Relaxed structures from a DFT study of P on O's site in ZnO (P63mc)

They can include metastable forms and reference structures, such as a clean host or a free molecule. Learned potentials proposed many of the starting structures, and made any amorphous part.

A periodic cell (O149PZn150, net moment 1 μB), relaxed in DD-r2SCAN (23.1% exact exchange):
300
Lattice="16.1289 0 0 -8.0644 13.968 0 0 0 15.5288" pbc="T T T"
Zn 6.522 1.878 0.012
Zn 9.678 1.867 0
Zn 12.835 1.881 0.004
Zn -0.214 2.053 0.037
Zn -1.676 4.732 0.007
Zn 4.887 4.71 0.012
Zn 8.076 4.663 0.003
Zn -3.232 7.446 0.002
Zn 6.456 7.449 0
Zn -4.805 10.151 0.007
Zn 8.046 10.176 0.004
Zn -6.393 12.757 0.036
Zn 3.441 1.986 0.163
O -0.034 1.894 1.998
O 6.479 1.869 1.983
O 9.684 1.868 1.97
O 12.893 1.87 1.973
O -1.622 4.67 1.976
O 1.618 4.663 1.97
O 4.858 4.677 1.983
O 8.071 4.66 1.973
O 11.287 4.66 1.968
O -3.229 7.449 1.972
O 9.679 7.446 1.968
O 0 7.455 1.962
O 3.232 7.457 1.965
O 6.459 7.453 1.97
O -4.831 10.229 1.976
O -1.609 10.242 1.962
O 1.617 10.246 1.966
O 4.843 10.246 1.961
O 8.065 10.231 1.973
O -6.442 12.993 1.998
O -3.217 13.039 1.97
O 0.009 13.039 1.966
O 3.229 13.04 1.961
O 6.459 13.042 1.96
O 3.303 1.907 2.112
Zn 1.627 0.94 2.516
Zn 4.896 0.913 2.636
Zn 8.084 0.927 2.596
Zn 11.287 0.928 2.589
Zn 14.499 0.927 2.594
Zn 6.46 3.73 2.599
Zn 9.679 3.727 2.592
Zn 12.898 3.731 2.588
Zn 0.001 3.759 2.605
Zn 3.238 3.784 2.636
Zn -1.61 6.534 2.591
Zn 1.615 6.532 2.576
Zn 4.844 6.538 2.596
Zn 8.066 6.52 2.592
Zn 11.29 6.519 2.591
Zn -3.212 9.308 2.591
Zn 0.006 9.316 2.58
Zn 3.23 9.318 2.582
Zn 6.446 9.312 2.589
Zn 9.68 9.305 2.588
Zn -4.809 12.09 2.605
Zn -1.6 12.102 2.576
Zn 1.62 12.107 2.582
Zn 4.842 12.108 2.569
Zn 8.052 12.094 2.594
O 1.613 0.932 4.516
O 1.614 6.53 4.548
O -1.603 12.102 4.548
O 4.835 12.104 4.541
O 4.86 0.924 4.598
O 8.072 0.93 4.564
O 11.288 0.929 4.557
O 14.51 0.932 4.561
O 0 3.737 4.57
O 3.23 3.747 4.598
O 6.457 3.728 4.567
O 9.678 3.725 4.561
O 12.898 3.73 4.556
O -1.611 6.526 4.558
O 4.841 6.526 4.564
O 8.064 6.52 4.561
O 11.291 6.519 4.56
O -3.218 9.311 4.558
O 0.004 9.315 4.551
O 3.227 9.315 4.553
O 6.448 9.312 4.557
O 9.679 9.307 4.556
O -4.828 12.1 4.57
O 1.616 12.106 4.553
O 8.062 12.101 4.561
Zn 0.008 1.861 5.149
Zn 3.224 1.862 5.144
Zn -6.449 13.045 5.149
Zn 6.468 1.87 5.19
Zn 9.681 1.864 5.181
Zn 12.896 1.868 5.167
Zn -1.622 4.664 5.17
Zn 1.61 4.676 5.179
Zn 4.853 4.668 5.19
Zn 8.069 4.659 5.182
Zn 11.288 4.659 5.178
Zn 9.678 7.447 5.178
Zn -3.226 7.45 5.177
Zn 0.003 7.456 5.174
Zn 3.226 7.455 5.176
Zn 6.454 7.453 5.181
Zn -4.837 10.233 5.17
Zn -1.606 10.244 5.174
Zn 1.615 10.245 5.171
Zn 4.837 10.247 5.172
Zn 8.065 10.236 5.167
Zn -3.21 13.026 5.18
Zn 0.004 13.035 5.176
Zn 3.228 13.035 5.172
Zn 6.444 13.033 5.157
O -0.004 1.863 7.129
O 3.223 1.861 7.13
O 9.674 1.863 7.149
O 12.889 1.868 7.133
O -1.626 4.663 7.136
O 1.613 4.669 7.143
O 11.285 4.657 7.146
O -3.228 7.449 7.144
O 6.45 7.448 7.149
O 9.675 7.445 7.146
O 0.001 7.452 7.143
O 3.225 7.452 7.145
O -4.839 10.229 7.136
O -1.61 10.244 7.143
O 1.613 10.244 7.141
O 4.837 10.244 7.141
O 8.062 10.229 7.133
O -6.453 13.034 7.129
O -3.215 13.032 7.143
O 0.001 13.036 7.145
O 3.225 13.036 7.141
O 6.439 13.03 7.122
O 6.458 1.867 7.156
O 4.846 4.66 7.156
O 8.064 4.656 7.15
Zn 1.611 0.931 7.736
Zn 4.84 0.93 7.74
Zn 14.501 0.925 7.719
Zn -0.005 3.737 7.724
Zn 3.225 3.728 7.74
Zn -4.831 12.096 7.724
Zn 8.052 12.097 7.719
Zn 8.065 0.928 7.769
Zn 11.287 0.929 7.761
Zn 6.454 3.727 7.774
Zn 9.675 3.724 7.766
Zn 12.898 3.726 7.759
Zn -1.612 6.523 7.759
Zn 1.613 6.526 7.77
Zn 4.836 6.522 7.769
Zn 8.063 6.518 7.766
Zn 11.289 6.518 7.763
Zn -3.222 9.311 7.759
Zn 0.002 9.314 7.762
Zn 3.225 9.314 7.762
Zn 6.448 9.311 7.761
Zn 9.675 9.308 7.759
Zn -1.607 12.103 7.77
Zn 1.614 12.105 7.762
Zn 4.835 12.104 7.763
O 1.599 0.924 9.722
O 4.84 0.924 9.712
O 8.058 0.928 9.738
O 11.279 0.928 9.73
O 14.481 0.916 9.686
O 3.22 3.73 9.713
O 6.446 3.722 9.742
O 9.672 3.725 9.735
O 12.898 3.724 9.727
O -0.006 3.755 9.691
O -1.614 6.525 9.727
O 1.612 6.52 9.737
O 4.833 6.515 9.738
O 8.061 6.515 9.735
O 11.286 6.517 9.731
O -3.221 9.309 9.727
O 0 9.313 9.731
O 3.224 9.311 9.731
O 6.443 9.305 9.73
O 9.673 9.309 9.727
O -4.816 12.086 9.691
O -1.612 12.105 9.737
O 1.611 12.105 9.731
O 4.833 12.103 9.732
O 8.033 12.084 9.686
Zn -0.049 1.886 10.231
Zn -6.457 12.983 10.231
Zn 3.235 1.868 10.291
Zn 9.67 1.862 10.348
Zn 12.892 1.861 10.343
Zn -1.62 4.663 10.339
Zn 1.61 4.654 10.347
Zn 11.286 4.655 10.349
Zn -3.229 7.448 10.343
Zn 6.447 7.444 10.348
Zn 9.674 7.448 10.349
Zn -0.001 7.451 10.35
Zn -4.837 10.234 10.339
Zn -1.613 10.242 10.35
Zn 1.612 10.243 10.349
Zn 4.836 10.242 10.349
Zn 8.057 10.235 10.343
Zn -3.229 13.036 10.347
Zn 3.223 13.036 10.349
Zn 6.449 13.036 10.342
Zn 6.444 1.857 10.353
Zn 4.83 4.652 10.353
Zn 8.059 4.654 10.354
Zn 3.223 7.451 10.353
Zn 0 13.034 10.353
O -0.08 1.902 12.189
O -6.458 12.949 12.189
O 3.205 1.851 12.269
O 6.432 1.858 12.323
O 9.665 1.863 12.316
O 12.885 1.866 12.312
O 1.613 4.643 12.32
O 4.825 4.642 12.323
O -1.629 4.666 12.305
O 8.056 4.652 12.323
O 11.281 4.656 12.319
O -3.231 7.447 12.31
O 0.003 7.45 12.319
O 3.222 7.449 12.322
O 6.445 7.44 12.316
O 9.672 7.443 12.319
O -4.838 10.225 12.305
O -1.612 10.247 12.319
O 1.614 10.244 12.318
O 4.837 10.247 12.319
O 8.058 10.227 12.312
O -3.238 13.045 12.32
O -0.003 13.034 12.322
O 3.228 13.035 12.319
O 6.464 13.045 12.317
Zn 1.525 0.881 12.585
Zn 8.052 0.93 12.931
Zn 11.278 0.931 12.928
Zn 14.507 0.944 12.933
Zn -0.015 3.724 12.92
Zn 6.443 3.72 12.94
Zn 9.671 3.723 12.934
Zn 12.898 3.727 12.931
Zn -1.615 6.524 12.927
Zn 1.612 6.508 12.939
Zn 4.831 6.509 12.931
Zn 8.059 6.515 12.934
Zn 11.289 6.518 12.931
Zn -3.223 9.308 12.927
Zn 0.001 9.313 12.935
Zn 3.225 9.312 12.936
Zn 6.444 9.303 12.928
Zn 9.676 9.307 12.931
Zn -4.847 12.094 12.92
Zn -1.623 12.111 12.939
Zn 1.612 12.106 12.936
Zn 4.847 12.111 12.935
Zn 8.07 12.092 12.933
Zn 4.811 0.937 12.957
Zn 3.216 3.699 12.957
P 1.629 0.941 14.887
O 4.928 0.949 14.926
O 8.092 0.924 14.9
O 11.266 0.925 14.898
O 14.432 0.956 14.906
O 6.468 3.735 14.915
O 9.675 3.725 14.906
O 12.885 3.739 14.907
O 3.285 3.793 14.926
O -0.066 3.863 14.887
O 1.62 6.524 14.909
O 4.846 6.546 14.9
O 8.063 6.517 14.906
O 11.289 6.518 14.905
O -1.62 6.562 14.895
O -3.191 9.285 14.895
O 0.011 9.319 14.905
O 3.229 9.32 14.906
O 6.434 9.295 14.898
O 9.68 9.29 14.907
O -4.752 11.98 14.887
O 8.044 12.022 14.906
O -1.604 12.11 14.909
O 1.621 12.105 14.906
O 4.855 12.116 14.906
Zn 1.62 4.65 15.52
Zn 11.274 4.663 15.527
Zn 9.675 7.433 15.527
Zn 0.008 7.456 15.516
Zn 3.227 7.459 15.52
Zn -1.604 10.248 15.516
Zn 1.618 10.247 15.523
Zn 4.841 10.253 15.517
Zn -3.227 13.046 15.52
Zn 0.008 13.034 15.52
Zn 3.235 13.035 15.517
Zn 6.481 13.054 15.512

A periodic cell (O149PZn150, charge -1), relaxed in DD-r2SCAN (23.1% exact exchange):
300
Lattice="16.1289 0 0 -8.0644 13.968 0 0 0 15.5288" pbc="T T T"
Zn 6.528 1.882 0.007
Zn 9.677 1.869 0.002
Zn 12.825 1.882 0.007
Zn -1.67 4.713 0.007
Zn 4.894 4.713 0.007
Zn 8.079 4.665 0.003
Zn 11.274 4.665 0.003
Zn -3.232 7.447 0.002
Zn 6.456 7.447 0.002
Zn 9.677 7.432 0.003
Zn -4.818 10.166 0.007
Zn 8.042 10.166 0.007
Zn -0.194 1.974 0.077
Zn 3.419 1.974 0.077
Zn -6.452 12.813 0.077
O 6.483 1.87 1.979
O 9.677 1.869 1.974
O 12.87 1.87 1.979
O -1.636 4.68 1.979
O 1.612 4.666 1.962
O 4.861 4.68 1.979
O 8.072 4.661 1.974
O 11.282 4.661 1.974
O -3.232 7.446 1.974
O 6.457 7.446 1.973
O 9.677 7.441 1.974
O -0.004 7.455 1.963
O 3.228 7.455 1.963
O -4.83 10.212 1.979
O -1.61 10.238 1.963
O 1.612 10.243 1.969
O 4.835 10.238 1.963
O 8.054 10.212 1.979
O -3.218 13.032 1.962
O 0.006 13.037 1.963
O 3.219 13.037 1.963
O 6.442 13.032 1.962
O -0.08 1.908 2.069
O 3.305 1.908 2.069
O -6.452 12.945 2.069
Zn 1.612 0.931 2.423
Zn 4.88 0.916 2.602
Zn 8.078 0.923 2.593
Zn 11.275 0.923 2.593
Zn 14.474 0.916 2.602
Zn 6.457 3.729 2.59
Zn 9.677 3.726 2.595
Zn 12.896 3.729 2.59
Zn -0.008 3.769 2.602
Zn 3.233 3.769 2.602
Zn -1.613 6.535 2.593
Zn 1.612 6.526 2.567
Zn 4.838 6.535 2.593
Zn 8.064 6.518 2.595
Zn 11.289 6.518 2.595
Zn -3.212 9.304 2.593
Zn 0.001 9.313 2.582
Zn 3.223 9.313 2.582
Zn 6.437 9.304 2.593
Zn 9.677 9.305 2.59
Zn -4.805 12.077 2.602
Zn -1.607 12.102 2.567
Zn 1.612 12.103 2.582
Zn 4.831 12.102 2.567
Zn 8.03 12.077 2.602
O 1.612 0.931 4.473
O 1.612 6.536 4.542
O -1.599 12.097 4.542
O 4.823 12.097 4.542
O 4.864 0.923 4.573
O 8.073 0.926 4.562
O 11.28 0.926 4.562
O 14.49 0.923 4.573
O 6.46 3.73 4.559
O 9.677 3.724 4.566
O 12.893 3.73 4.559
O -0.006 3.751 4.573
O 3.231 3.751 4.573
O -1.614 6.529 4.562
O 4.839 6.529 4.562
O 8.063 6.519 4.566
O 11.29 6.519 4.566
O -3.217 9.306 4.562
O 0.002 9.313 4.555
O 3.223 9.313 4.555
O 6.442 9.306 4.562
O 9.677 9.302 4.559
O -4.819 12.088 4.573
O 1.612 12.103 4.555
O 8.044 12.088 4.573
Zn 0.009 1.857 5.098
Zn 3.216 1.857 5.098
Zn -6.452 13.048 5.098
Zn 6.464 1.869 5.172
Zn 9.677 1.863 5.184
Zn 12.889 1.869 5.172
Zn -1.625 4.665 5.172
Zn 1.612 4.676 5.161
Zn 4.85 4.665 5.172
Zn 8.067 4.658 5.183
Zn 11.286 4.658 5.183
Zn -3.227 7.45 5.184
Zn 6.451 7.45 5.184
Zn 9.677 7.446 5.183
Zn 0.002 7.453 5.175
Zn 3.222 7.453 5.175
Zn -4.838 10.229 5.172
Zn -1.609 10.244 5.175
Zn 1.612 10.243 5.174
Zn 4.834 10.244 5.175
Zn 8.062 10.229 5.172
Zn -3.21 13.027 5.161
Zn 0.001 13.033 5.175
Zn 3.223 13.033 5.175
Zn 6.434 13.027 5.161
O -0.006 1.866 7.088
O 3.231 1.866 7.088
O 6.467 1.871 7.137
O 12.887 1.871 7.137
O -1.628 4.666 7.137
O 1.612 4.674 7.124
O 4.853 4.666 7.137
O 0 7.453 7.146
O 3.224 7.453 7.146
O -4.838 10.226 7.137
O -1.611 10.243 7.146
O 1.612 10.243 7.146
O 4.835 10.243 7.146
O 8.063 10.226 7.137
O -6.452 13.03 7.088
O -3.211 13.028 7.124
O 0.001 13.035 7.146
O 3.223 13.035 7.146
O 6.435 13.028 7.124
O 9.677 1.863 7.152
O 8.068 4.658 7.151
O 11.286 4.658 7.151
O -3.227 7.45 7.152
O 6.451 7.45 7.152
O 9.677 7.445 7.151
Zn 1.612 0.931 7.681
Zn 4.842 0.93 7.706
Zn 14.511 0.93 7.706
Zn -0.001 3.73 7.706
Zn 3.226 3.73 7.706
Zn -4.836 12.103 7.706
Zn 8.06 12.103 7.706
Zn 8.064 0.928 7.767
Zn 11.289 0.928 7.767
Zn 6.453 3.726 7.766
Zn 9.677 3.724 7.77
Zn 12.901 3.726 7.766
Zn -1.611 6.52 7.767
Zn 1.612 6.521 7.771
Zn 4.836 6.52 7.767
Zn 8.063 6.519 7.77
Zn 11.29 6.519 7.77
Zn -3.224 9.314 7.767
Zn 0 9.313 7.767
Zn 3.224 9.313 7.767
Zn 6.448 9.314 7.767
Zn 9.677 9.31 7.766
Zn -1.611 12.105 7.771
Zn 1.612 12.105 7.767
Zn 4.836 12.105 7.771
O 1.612 0.931 9.653
O 4.861 0.917 9.67
O 8.066 0.929 9.734
O 11.287 0.929 9.734
O 14.492 0.917 9.67
O 6.45 3.724 9.732
O 9.677 3.726 9.738
O 12.904 3.724 9.732
O 0 3.752 9.67
O 3.225 3.752 9.67
O -1.613 6.522 9.734
O 1.612 6.52 9.737
O 4.837 6.522 9.734
O 8.065 6.518 9.738
O 11.288 6.518 9.738
O -3.223 9.311 9.734
O 0 9.312 9.736
O 3.225 9.312 9.736
O 6.448 9.311 9.734
O 9.677 9.313 9.732
O -4.816 12.093 9.67
O -1.612 12.105 9.737
O 1.612 12.105 9.736
O 4.837 12.105 9.737
O 8.04 12.093 9.67
Zn -0.021 1.875 10.225
Zn 3.246 1.875 10.225
Zn -6.452 13.013 10.225
Zn 6.442 1.857 10.346
Zn 12.911 1.857 10.346
Zn 1.612 4.644 10.343
Zn -1.604 4.652 10.346
Zn 4.829 4.652 10.346
Zn -4.838 10.254 10.346
Zn 8.063 10.254 10.346
Zn -3.237 13.043 10.343
Zn 6.461 13.043 10.343
Zn 9.677 1.862 10.351
Zn 8.06 4.654 10.355
Zn 11.293 4.654 10.355
Zn 0.001 7.448 10.356
Zn 3.224 7.448 10.356
Zn -3.226 7.45 10.351
Zn 6.45 7.45 10.351
Zn 9.677 7.454 10.355
Zn -1.614 10.245 10.356
Zn 1.612 10.243 10.355
Zn 4.839 10.245 10.356
Zn -0.003 13.036 10.356
Zn 3.227 13.036 10.356
O -0.058 1.895 12.162
O 3.282 1.895 12.162
O -6.452 12.971 12.162
O 6.453 1.862 12.311
O 9.677 1.862 12.317
O 12.9 1.862 12.311
O 1.612 4.638 12.313
O -1.614 4.658 12.311
O 4.839 4.658 12.311
O 8.064 4.656 12.323
O 11.289 4.656 12.323
O -3.226 7.45 12.317
O 0.005 7.449 12.324
O 3.22 7.449 12.324
O 6.451 7.45 12.317
O 9.677 7.449 12.323
O -4.838 10.242 12.311
O -1.612 10.249 12.324
O 1.612 10.243 12.322
O 4.836 10.249 12.324
O 8.063 10.242 12.311
O -3.242 13.046 12.313
O -0.004 13.033 12.324
O 3.229 13.033 12.324
O 6.467 13.046 12.313
Zn 1.612 0.931 12.675
Zn 8.058 0.932 12.931
Zn 11.295 0.932 12.931
Zn 4.805 0.951 12.942
Zn 14.548 0.951 12.942
Zn -0.001 3.687 12.942
Zn 3.225 3.687 12.942
Zn 6.444 3.721 12.933
Zn 9.677 3.722 12.935
Zn 12.91 3.721 12.933
Zn -1.611 6.514 12.931
Zn 1.612 6.495 12.941
Zn 4.836 6.514 12.931
Zn 8.062 6.52 12.935
Zn 11.292 6.52 12.935
Zn -3.229 9.317 12.931
Zn -0.001 9.312 12.94
Zn 3.226 9.312 12.94
Zn 6.454 9.317 12.931
Zn 9.677 9.321 12.933
Zn -4.873 12.125 12.942
Zn -1.634 12.118 12.941
Zn 1.612 12.107 12.94
Zn 4.859 12.118 12.941
Zn 8.097 12.125 12.942
P 1.612 0.931 14.893
O 4.967 0.946 14.903
O 8.1 0.922 14.899
O 11.253 0.922 14.899
O 14.387 0.946 14.903
O 6.478 3.741 14.908
O 9.677 3.726 14.908
O 12.875 3.741 14.908
O -0.078 3.829 14.903
O 3.302 3.829 14.903
O 1.612 6.513 14.911
O 8.065 6.518 14.908
O 11.288 6.518 14.908
O -1.624 6.554 14.899
O 4.848 6.554 14.899
O -3.2 9.285 14.899
O 0.003 9.314 14.909
O 3.221 9.314 14.909
O 6.425 9.285 14.899
O 9.677 9.281 14.908
O -4.788 11.987 14.903
O 8.012 11.987 14.903
O -1.619 12.109 14.911
O 1.612 12.101 14.909
O 4.843 12.109 14.911
Zn 1.612 4.615 15.504
Zn 0.005 7.447 15.515
Zn 3.22 7.447 15.515
Zn -1.613 10.249 15.515
Zn 1.612 10.243 15.524
Zn 4.838 10.249 15.515
Zn -0.006 13.034 15.515
Zn 3.23 13.034 15.515
Zn -3.262 13.057 15.504
Zn 6.486 13.057 15.504

A periodic cell (O149PZn150, net moment 1 μB), relaxed in r2SCAN:
300
Lattice="16.1778 0 0 -8.0889 14.0103 0 0 0 15.6339" pbc="T T T"
Zn 6.531 1.879 0.01
Zn 9.708 1.87 0.001
Zn 12.887 1.886 0.005
Zn -1.685 4.745 0.01
Zn 4.892 4.718 0.01
Zn 8.093 4.673 0.004
Zn 11.305 4.675 0.001
Zn -3.245 7.467 0.005
Zn 6.473 7.473 0.001
Zn 9.701 7.453 0.001
Zn -4.823 10.179 0.01
Zn 8.076 10.218 0.005
Zn -0.184 2.061 0.068
Zn -6.397 12.822 0.068
Zn 3.441 1.987 0.172
O -0.045 1.906 2.037
O 6.491 1.871 1.987
O 9.709 1.872 1.978
O 12.929 1.875 1.981
O -1.631 4.687 1.986
O 1.62 4.679 1.976
O 4.866 4.687 1.987
O 8.09 4.671 1.981
O 11.317 4.672 1.978
O -3.241 7.469 1.981
O -0.001 7.478 1.971
O 3.241 7.48 1.974
O 6.476 7.473 1.978
O 9.705 7.466 1.978
O -4.846 10.255 1.986
O -1.614 10.272 1.971
O 1.622 10.277 1.976
O 4.857 10.276 1.971
O 8.087 10.26 1.981
O -6.461 13.019 2.037
O -3.227 13.075 1.976
O 0.009 13.078 1.974
O 3.239 13.079 1.971
O 6.477 13.08 1.97
O 3.305 1.908 2.119
Zn 1.621 0.936 2.532
Zn 8.104 0.929 2.614
Zn 11.318 0.931 2.609
Zn 14.534 0.927 2.622
Zn 6.474 3.738 2.615
Zn 9.704 3.737 2.612
Zn 12.934 3.741 2.608
Zn -0.004 3.78 2.633
Zn 8.088 6.537 2.612
Zn 11.322 6.537 2.611
Zn -1.617 6.555 2.612
Zn 1.619 6.553 2.596
Zn 4.856 6.554 2.614
Zn -3.221 9.334 2.612
Zn 0.006 9.344 2.601
Zn 3.239 9.346 2.604
Zn 6.464 9.337 2.609
Zn 9.707 9.332 2.608
Zn -4.817 12.118 2.633
Zn -1.605 12.137 2.596
Zn 1.625 12.143 2.604
Zn 4.855 12.144 2.592
Zn 8.07 12.124 2.622
Zn 4.906 0.91 2.656
Zn 3.241 3.794 2.656
O 1.616 0.934 4.541
O 4.873 0.926 4.623
O 8.094 0.932 4.589
O 11.32 0.932 4.583
O 14.548 0.933 4.594
O 6.474 3.738 4.59
O 9.705 3.735 4.588
O 12.935 3.74 4.583
O -0.002 3.753 4.603
O 3.238 3.758 4.623
O -1.617 6.547 4.586
O 4.854 6.544 4.589
O 8.087 6.538 4.588
O 11.324 6.538 4.587
O 1.619 6.551 4.574
O -3.228 9.338 4.586
O 0.004 9.343 4.579
O 3.237 9.343 4.581
O 6.466 9.338 4.583
O 9.707 9.333 4.583
O -4.84 12.133 4.603
O -1.607 12.137 4.574
O 1.62 12.143 4.581
O 4.847 12.139 4.569
O 8.082 12.134 4.594
Zn 0.006 1.867 5.18
Zn 3.231 1.866 5.179
Zn 6.487 1.875 5.227
Zn 9.708 1.868 5.219
Zn 12.932 1.874 5.208
Zn -1.631 4.679 5.21
Zn 1.615 4.692 5.218
Zn 4.867 4.681 5.227
Zn 8.091 4.672 5.219
Zn 11.319 4.672 5.217
Zn -3.237 7.472 5.216
Zn 0.002 7.478 5.212
Zn 3.235 7.478 5.214
Zn 6.472 7.474 5.219
Zn 9.705 7.468 5.217
Zn -4.852 10.259 5.21
Zn -1.612 10.274 5.212
Zn 1.62 10.276 5.21
Zn 4.852 10.277 5.212
Zn 8.088 10.263 5.208
Zn -6.47 13.083 5.18
Zn -3.218 13.064 5.218
Zn 0.004 13.074 5.214
Zn 3.237 13.075 5.212
Zn 6.461 13.071 5.2
O -0.006 1.871 7.166
O 3.236 1.869 7.169
O 6.48 1.873 7.199
O 9.704 1.868 7.195
O 12.927 1.875 7.181
O -1.633 4.678 7.183
O 1.618 4.685 7.188
O 4.862 4.676 7.199
O 8.088 4.67 7.195
O 11.318 4.671 7.191
O -3.238 7.471 7.191
O 0.001 7.475 7.189
O 3.235 7.475 7.191
O 6.469 7.471 7.195
O 9.704 7.467 7.191
O -4.854 10.258 7.183
O -1.616 10.274 7.189
O 1.618 10.275 7.187
O 4.852 10.275 7.188
O 8.087 10.259 7.181
O -6.472 13.07 7.166
O -3.223 13.07 7.188
O 0.002 13.075 7.191
O 3.235 13.076 7.188
O 6.458 13.069 7.171
Zn 1.615 0.933 7.775
Zn 4.856 0.932 7.792
Zn 8.09 0.93 7.825
Zn 11.321 0.932 7.82
Zn 14.546 0.929 7.774
Zn -0.005 3.748 7.777
Zn 3.234 3.74 7.792
Zn 6.473 3.738 7.83
Zn 9.704 3.735 7.822
Zn 12.936 3.738 7.818
Zn -1.618 6.543 7.817
Zn 1.617 6.546 7.827
Zn 4.85 6.542 7.825
Zn 8.086 6.537 7.822
Zn 11.323 6.538 7.819
Zn -3.232 9.339 7.817
Zn 0.002 9.342 7.818
Zn 3.235 9.343 7.818
Zn 6.467 9.339 7.82
Zn 9.704 9.335 7.818
Zn -4.846 12.132 7.777
Zn -1.612 12.139 7.827
Zn 1.619 12.142 7.818
Zn 4.85 12.141 7.823
Zn 8.078 12.134 7.774
O 14.527 0.918 9.747
O -0.005 3.768 9.749
O -4.828 12.123 9.749
O 8.058 12.123 9.747
O 1.608 0.929 9.76
O 4.86 0.924 9.77
O 8.085 0.932 9.801
O 11.316 0.932 9.796
O 3.23 3.748 9.77
O 6.465 3.733 9.806
O 9.702 3.736 9.798
O 12.938 3.735 9.793
O -1.619 6.545 9.791
O 1.617 6.541 9.801
O 4.849 6.537 9.801
O 8.086 6.535 9.798
O 11.32 6.536 9.795
O -3.231 9.337 9.791
O 0.001 9.341 9.794
O 3.235 9.341 9.795
O 6.465 9.335 9.796
O 9.703 9.338 9.793
O -1.616 12.141 9.801
O 1.618 12.142 9.795
O 4.851 12.141 9.799
Zn -0.039 1.888 10.299
Zn 3.244 1.873 10.345
Zn -6.474 13.033 10.299
Zn 6.464 1.862 10.426
Zn 9.702 1.868 10.422
Zn 12.938 1.866 10.42
Zn -1.622 4.675 10.414
Zn 1.613 4.668 10.42
Zn 4.844 4.667 10.426
Zn 8.084 4.668 10.427
Zn 11.321 4.669 10.423
Zn -3.239 7.471 10.418
Zn -0.002 7.474 10.424
Zn 3.233 7.475 10.426
Zn 6.468 7.469 10.422
Zn 9.704 7.471 10.423
Zn -4.852 10.269 10.414
Zn -1.617 10.273 10.424
Zn 1.618 10.275 10.422
Zn 4.852 10.275 10.424
Zn 8.084 10.272 10.42
Zn -3.24 13.075 10.42
Zn 0.001 13.074 10.426
Zn 3.235 13.076 10.424
Zn 6.474 13.078 10.42
O -0.071 1.91 12.256
O 3.236 1.869 12.319
O -6.471 12.994 12.256
O 6.456 1.863 12.404
O 9.698 1.867 12.399
O 12.932 1.87 12.397
O -1.631 4.679 12.387
O 1.617 4.658 12.401
O 4.841 4.661 12.404
O 8.08 4.666 12.404
O 11.316 4.669 12.4
O -3.241 7.47 12.392
O 0.003 7.473 12.4
O 3.231 7.473 12.403
O 6.466 7.466 12.399
O 9.701 7.466 12.4
O -4.852 10.259 12.387
O -1.616 10.278 12.4
O 1.62 10.276 12.398
O 4.854 10.281 12.401
O 8.085 10.266 12.397
O -3.247 13.083 12.401
O -0.002 13.073 12.403
O 3.241 13.074 12.402
O 6.489 13.087 12.402
Zn 1.552 0.897 12.726
Zn 4.823 0.942 13.033
Zn 8.079 0.932 13.02
Zn 11.319 0.934 13.019
Zn 14.57 0.954 13.023
Zn -0.014 3.726 13.012
Zn 3.227 3.707 13.033
Zn 6.462 3.732 13.027
Zn 9.701 3.734 13.024
Zn 12.939 3.739 13.02
Zn -1.619 6.542 13.017
Zn 1.616 6.528 13.027
Zn 4.846 6.532 13.02
Zn 8.083 6.535 13.024
Zn 11.323 6.538 13.022
Zn -3.233 9.338 13.017
Zn 0.002 9.342 13.026
Zn 3.237 9.343 13.026
Zn 6.468 9.336 13.019
Zn 9.707 9.337 13.02
Zn -4.87 12.136 13.012
Zn -1.627 12.147 13.027
Zn 1.62 12.143 13.026
Zn 8.11 12.142 13.023
Zn 4.868 12.151 13.025
P 1.621 0.937 14.975
O 4.918 0.95 15.018
O 8.11 0.926 14.998
O 11.307 0.929 14.997
O 14.503 0.965 15.009
O 6.479 3.741 15.01
O 9.7 3.734 15.004
O 12.921 3.749 15.004
O 3.281 3.785 15.017
O -0.069 3.873 14.987
O 1.626 6.544 15.006
O 8.083 6.534 15.004
O 11.32 6.536 15.003
O -1.625 6.583 14.993
O 4.857 6.561 14.998
O -3.201 9.313 14.992
O 0.012 9.348 15.003
O 6.457 9.328 14.997
O 9.707 9.316 15.004
O 3.242 9.351 15.004
O -4.77 12.015 14.987
O -1.609 12.147 15.006
O 1.629 12.143 15.004
O 8.087 12.077 15.009
O 4.877 12.157 15.005
Zn 1.618 4.666 15.624
Zn 0.007 7.479 15.623
Zn 3.236 7.484 15.628
Zn -1.609 10.278 15.623
Zn 1.625 10.279 15.631
Zn 4.857 10.288 15.625
Zn -3.239 13.079 15.624
Zn 0.01 13.071 15.628
Zn 3.248 13.074 15.625
Zn 6.506 13.097 15.621
